Relaxed crystal structures

As2S (Pmmn), relaxed in r2SCAN+rVV10:
{"group": "Pmmn", "origin": 2, "cell": {"a": 9.434, "b": 3.646, "c": 4.42}, "sites": [["As", "4f", 0.4365, 0.25, 0.862], ["S", "2a", 0.25, 0.25, 0.1847]]}

As2S (P21/m), relaxed in r2SCAN+rVV10:
{"group": "P2_1/m", "cell": {"a": 4.451, "b": 3.43, "c": 9.568, "beta": 98.13}, "sites": [["As", "2e", 0.3295, -0.25, -0.0567], ["As", "2e", 0.4398, 0.25, 0.2797], ["S", "2e", 0.7496, 0.75, 0.3748]]}

As2S (P-1), relaxed in r2SCAN+rVV10:
{"group": "P-1", "cell": {"a": 5.643, "b": 4.905, "c": 6.136, "alpha": 75.43, "beta": 96.5, "gamma": 116.4}, "sites": [["As", "2i", 0.1983, 0.4775, 0.5908], ["As", "2i", 0.9409, 0.9297, 0.8162], ["S", "2i", 0.2908, 0.8128, 0.8162]]}
